Relaxed structures: Fm-3m Be2C(111) on Fd-3m Ge(111)

7 cells of Be2C(111) on 4 of Ge(111), with [3-1-2] along [10-1]; the film is strained by −1.1% and −1.1% in the plane and +0.4% along its normal. The learned potential PET-MAD placed the film on the substrate, for up to three pairs of terminations. DFT then relaxed up to 6 Å on each side of the interface, with the rest of the substrate held and the rest of the film rigid, and the same atoms of each slab alone.

The interface (112 Be, 56 C, 56 Ge and 4 H atoms), relaxed in r2SCAN+rVV10:
228
Lattice="8.0016 0 0 -4.0008 6.9296 0 0 0 56" pbc="T T F"
H 2.011 1.156 6.588
H 6.012 1.156 6.588
H 0.01 4.621 6.588
H 4.011 4.621 6.588
Ge 2.009 1.157 8.13
Ge 6.01 1.157 8.13
Ge 0.009 4.622 8.13
Ge 4.01 4.622 8.13
Ge 0.008 2.312 8.909
Ge 4.009 2.312 8.909
Ge -1.992 5.776 8.909
Ge 2.008 5.776 8.909
Ge 0.007 2.311 11.354
Ge 4.008 2.311 11.354
Ge -1.993 5.775 11.354
Ge 2.008 5.775 11.354
Ge 0.007 0.001 12.176
Ge 4.008 0.001 12.176
Ge -1.993 3.465 12.176
Ge 2.007 3.465 12.176
Ge 0 0 14.625
Ge 4.001 0 14.625
Ge -2 3.465 14.625
Ge 2 3.465 14.625
Ge 2 1.155 15.442
Ge 6.001 1.155 15.442
Ge 0 4.62 15.442
Ge 4.001 4.62 15.442
Ge 2 1.155 17.892
Ge 6.001 1.155 17.892
Ge 0 4.62 17.892
Ge 4.001 4.62 17.892
Ge 0 2.31 18.709
Ge 4.001 2.31 18.709
Ge -2 5.775 18.709
Ge 2 5.775 18.709
Ge 0 2.31 21.159
Ge 4.001 2.31 21.159
Ge -2 5.775 21.159
Ge 2 5.775 21.159
Ge 0 0 21.975
Ge 4.001 0 21.975
Ge -2 3.465 21.975
Ge 2 3.465 21.975
Ge 7.951 0.03 24.42
Ge 2.023 3.503 24.422
Ge 0.003 6.892 24.428
Ge 5.983 3.469 24.489
Ge 1.985 1.17 25.097
Ge 5.946 1.143 25.318
Ge 0.021 4.599 25.304
Ge 3.983 4.686 25.299
Ge 2.031 1.159 27.513
Ge 5.896 1.18 27.806
Ge 0.019 4.53 27.786
Ge 4.068 4.707 27.774
Ge 0.026 2.173 28.459
Ge 3.862 2.393 28.495
Ge -1.891 5.876 28.49
Ge 1.993 5.769 28.78
Be 0.289 1.531 30.733
Be 3.199 2.437 30.709
Be -1.477 6.399 30.711
Be 5.381 0.587 30.801
Be 0.795 4.369 30.808
Be 3.821 5.429 30.806
Be 6 3.464 30.902
C 1.999 5.77 31.02
C 3.71 0.807 31.399
C 6.544 1.82 31.412
C 1.441 2.802 31.39
C 4.31 3.816 31.42
C -0.849 4.751 31.421
C -3.156 6.775 31.393
Be 7.156 0.195 31.89
Be 2.005 1.151 31.924
Be 2.596 4.084 31.889
Be 0.243 6.099 31.895
Be 4.827 2.156 32.012
Be -0.285 3.101 32.011
Be -2.544 5.132 32.014
Be 3.708 0.807 33.255
Be 6.556 1.803 33.271
Be 1.442 2.799 33.259
Be 4.289 3.81 33.27
Be -0.843 4.77 33.271
Be -3.151 6.773 33.259
Be 1.999 5.77 33.385
C 7.127 0.147 33.876
C 1.999 1.152 33.896
C 4.849 2.146 33.91
C -0.284 3.119 33.91
C 2.567 4.141 33.876
C -2.563 5.119 33.912
C 0.306 6.094 33.88
Be 5.416 0.507 34.516
Be 0.287 1.483 34.501
Be 3.144 2.468 34.5
Be 6.001 3.462 34.514
Be 0.849 4.433 34.515
Be 3.734 5.443 34.515
Be -1.431 6.432 34.502
Be 7.144 0.161 35.773
Be 2 1.151 35.773
Be 4.858 2.14 35.773
Be -0.286 3.13 35.773
Be 2.572 4.12 35.773
Be -2.572 5.11 35.773
Be 0.286 6.1 35.773
C 5.43 0.491 36.396
C 0.286 1.48 36.396
C 3.143 2.47 36.396
C 6.001 3.46 36.396
C 0.857 4.45 36.396
C 3.715 5.44 36.396
C -1.429 6.43 36.396
Be 3.715 0.82 37.02
Be 6.572 1.81 37.02
Be 1.428 2.8 37.02
Be 4.286 3.79 37.02
Be -0.858 4.78 37.02
Be 2 5.77 37.02
Be -3.144 6.76 37.02
Be 5.43 0.49 38.28
Be 0.286 1.48 38.28
Be 3.144 2.47 38.28
Be 6.001 3.46 38.28
Be 0.857 4.45 38.28
Be 3.715 5.44 38.28
Be -1.429 6.43 38.28
C 3.715 0.821 38.903
C 6.573 1.81 38.903
C 1.429 2.8 38.903
C 4.286 3.79 38.903
C -0.858 4.78 38.903
C 2 5.77 38.903
C -3.144 6.76 38.903
Be 7.144 0.16 39.527
Be 2 1.15 39.527
Be 4.858 2.14 39.527
Be -0.286 3.13 39.527
Be 2.571 4.12 39.527
Be -2.572 5.11 39.527
Be 0.285 6.1 39.527
Be 3.715 0.82 40.787
Be 6.573 1.81 40.787
Be 1.429 2.8 40.787
Be 4.287 3.79 40.787
Be -0.857 4.78 40.787
Be 2 5.77 40.787
Be -3.143 6.76 40.787
C 7.144 0.161 41.41
C 2 1.151 41.41
C 4.858 2.14 41.41
C -0.286 3.13 41.41
C 2.572 4.12 41.41
C -2.572 5.11 41.41
C 0.286 6.1 41.41
Be 5.429 0.49 42.034
Be 0.285 1.48 42.034
Be 3.143 2.47 42.034
Be 6.001 3.46 42.034
Be 0.857 4.45 42.034
Be 3.715 5.44 42.034
Be -1.429 6.43 42.034
Be 7.144 0.161 43.294
Be 2 1.151 43.294
Be 4.858 2.14 43.294
Be -0.286 3.13 43.294
Be 2.572 4.12 43.294
Be -2.572 5.11 43.294
Be 0.286 6.1 43.294
C 5.43 0.491 43.918
C 0.286 1.48 43.918
C 3.143 2.47 43.918
C 6.001 3.46 43.918
C 0.857 4.45 43.918
C 3.715 5.44 43.918
C -1.429 6.43 43.918
Be 3.715 0.82 44.541
Be 6.572 1.81 44.541
Be 1.428 2.8 44.541
Be 4.286 3.79 44.541
Be -0.858 4.78 44.541
Be 2 5.77 44.541
Be -3.144 6.76 44.541
Be 5.429 0.491 45.79
Be 0.285 1.481 45.79
Be 3.143 2.471 45.79
Be 6 3.461 45.79
Be 0.857 4.45 45.79
Be 3.714 5.44 45.79
Be -1.43 6.43 45.79
C 3.714 0.82 46.397
C 6.572 1.81 46.397
C 1.428 2.8 46.397
C 4.285 3.79 46.397
C -0.858 4.78 46.397
C 1.999 5.77 46.397
C -3.145 6.76 46.397
Be 7.143 0.161 47.034
Be 1.999 1.151 47.034
Be 4.857 2.141 47.034
Be -0.287 3.131 47.034
Be 2.571 4.121 47.034
Be -2.573 5.111 47.034
Be 0.284 6.101 47.034
Be 3.713 0.82 48.295
Be 6.571 1.81 48.295
Be 1.427 2.8 48.295
Be 4.285 3.79 48.295
Be -0.859 4.78 48.295
Be 1.998 5.77 48.295
Be -3.146 6.76 48.295
C 7.142 0.161 48.915
C 1.998 1.151 48.915
C 4.856 2.141 48.915
C -0.288 3.131 48.915
C 2.57 4.12 48.915
C -2.574 5.111 48.915
C 0.284 6.1 48.915
Be 5.425 0.489 49.398
Be 0.281 1.479 49.398
Be 3.139 2.469 49.398
Be 5.997 3.459 49.398
Be 0.853 4.449 49.398
Be 3.711 5.439 49.398
Be -1.433 6.429 49.398

The strained slab of Fm-3m Be2C(111) alone (112 Be and 56 C atoms), relaxed in r2SCAN+rVV10:
168
Lattice="8.0016 0 0 -4.0008 6.9296 0 0 0 32" pbc="T T F"
Be 5.429 0.494 6.723
Be 0.285 1.484 6.723
Be 3.143 2.474 6.723
Be 6 3.464 6.723
Be 0.856 4.454 6.723
Be 3.714 5.444 6.723
Be -1.43 6.434 6.723
C 3.714 0.824 7.205
C 6.572 1.814 7.205
C 1.428 2.804 7.205
C 4.286 3.794 7.205
C -0.858 4.784 7.205
C 1.999 5.774 7.205
C -3.144 6.764 7.205
Be 7.143 0.164 7.833
Be 1.999 1.154 7.833
Be 4.857 2.144 7.833
Be -0.287 3.134 7.833
Be 2.571 4.124 7.833
Be -2.573 5.114 7.833
Be 0.285 6.104 7.833
Be 3.714 0.824 9.124
Be 6.572 1.814 9.124
Be 1.428 2.804 9.124
Be 4.286 3.794 9.124
Be -0.858 4.784 9.124
Be 2 5.773 9.124
Be -3.144 6.763 9.124
C 7.143 0.164 9.737
C 1.999 1.154 9.737
C 4.857 2.144 9.737
C -0.287 3.134 9.737
C 2.571 4.124 9.737
C -2.573 5.114 9.737
C 0.285 6.104 9.737
Be 5.428 0.494 10.361
Be 0.285 1.484 10.361
Be 3.142 2.474 10.361
Be 6 3.463 10.361
Be 0.856 4.454 10.361
Be 3.714 5.443 10.361
Be -1.43 6.433 10.361
Be 7.143 0.164 11.616
Be 1.999 1.153 11.616
Be 4.857 2.143 11.616
Be -0.287 3.133 11.616
Be 2.571 4.123 11.616
Be -2.573 5.113 11.616
Be 0.285 6.103 11.616
C 5.429 0.494 12.239
C 0.285 1.484 12.239
C 3.142 2.473 12.239
C 6 3.463 12.239
C 0.856 4.453 12.239
C 3.714 5.443 12.239
C -1.43 6.433 12.239
Be 3.714 0.823 12.863
Be 6.571 1.813 12.863
Be 1.427 2.803 12.863
Be 4.285 3.793 12.863
Be -0.859 4.783 12.863
Be 1.999 5.773 12.863
Be -3.145 6.763 12.863
Be 5.429 0.493 14.123
Be 0.285 1.484 14.123
Be 3.143 2.473 14.123
Be 6 3.463 14.123
Be 0.856 4.453 14.123
Be 3.714 5.443 14.123
Be -1.43 6.433 14.123
C 3.714 0.824 14.746
C 6.572 1.813 14.746
C 1.428 2.803 14.746
C 4.285 3.793 14.746
C -0.859 4.783 14.746
C 1.999 5.773 14.746
C -3.145 6.763 14.746
Be 7.143 0.163 15.37
Be 1.999 1.153 15.37
Be 4.857 2.143 15.37
Be -0.287 3.133 15.37
Be 2.57 4.123 15.37
Be -2.573 5.113 15.37
Be 0.284 6.103 15.37
Be 3.714 0.823 16.63
Be 6.572 1.813 16.63
Be 1.428 2.803 16.63
Be 4.286 3.793 16.63
Be -0.858 4.783 16.63
Be 1.999 5.773 16.63
Be -3.145 6.763 16.63
C 7.143 0.164 17.253
C 1.999 1.153 17.253
C 4.857 2.143 17.253
C -0.287 3.133 17.253
C 2.571 4.123 17.253
C -2.573 5.113 17.253
C 0.285 6.103 17.253
Be 5.428 0.493 17.877
Be 0.284 1.483 17.877
Be 3.142 2.473 17.877
Be 6 3.463 17.877
Be 0.856 4.453 17.877
Be 3.714 5.443 17.877
Be -1.43 6.433 17.877
Be 7.143 0.164 19.137
Be 1.999 1.153 19.137
Be 4.857 2.143 19.137
Be -0.287 3.133 19.137
Be 2.571 4.123 19.137
Be -2.573 5.113 19.137
Be 0.285 6.103 19.137
C 5.429 0.494 19.761
C 0.285 1.484 19.761
C 3.142 2.473 19.761
C 6 3.463 19.761
C 0.856 4.453 19.761
C 3.714 5.443 19.761
C -1.43 6.433 19.761
Be 3.714 0.823 20.384
Be 6.571 1.813 20.384
Be 1.427 2.803 20.384
Be 4.285 3.793 20.384
Be -0.859 4.783 20.384
Be 1.999 5.773 20.384
Be -3.145 6.763 20.384
Be 5.428 0.494 21.633
Be 0.284 1.484 21.633
Be 3.142 2.474 21.633
Be 5.999 3.463 21.633
Be 0.856 4.453 21.633
Be 3.713 5.443 21.633
Be -1.431 6.433 21.633
C 3.713 0.823 22.24
C 6.571 1.813 22.24
C 1.427 2.803 22.24
C 4.284 3.793 22.24
C -0.859 4.783 22.24
C 1.998 5.773 22.24
C -3.146 6.763 22.24
Be 7.142 0.164 22.877
Be 1.998 1.154 22.877
Be 4.856 2.144 22.877
Be -0.288 3.134 22.877
Be 2.57 4.124 22.877
Be -2.574 5.114 22.877
Be 0.283 6.104 22.877
Be 3.712 0.823 24.138
Be 6.57 1.813 24.138
Be 1.426 2.803 24.138
Be 4.284 3.793 24.138
Be -0.86 4.783 24.138
Be 1.997 5.773 24.138
Be -3.147 6.763 24.138
C 7.141 0.164 24.758
C 1.998 1.154 24.758
C 4.855 2.144 24.758
C -0.289 3.134 24.758
C 2.569 4.123 24.758
C -2.575 5.114 24.758
C 0.283 6.103 24.758
Be 5.424 0.492 25.241
Be 0.28 1.482 25.241
Be 3.138 2.472 25.241
Be 5.996 3.462 25.241
Be 0.852 4.452 25.241
Be 3.71 5.442 25.241
Be -1.434 6.432 25.241
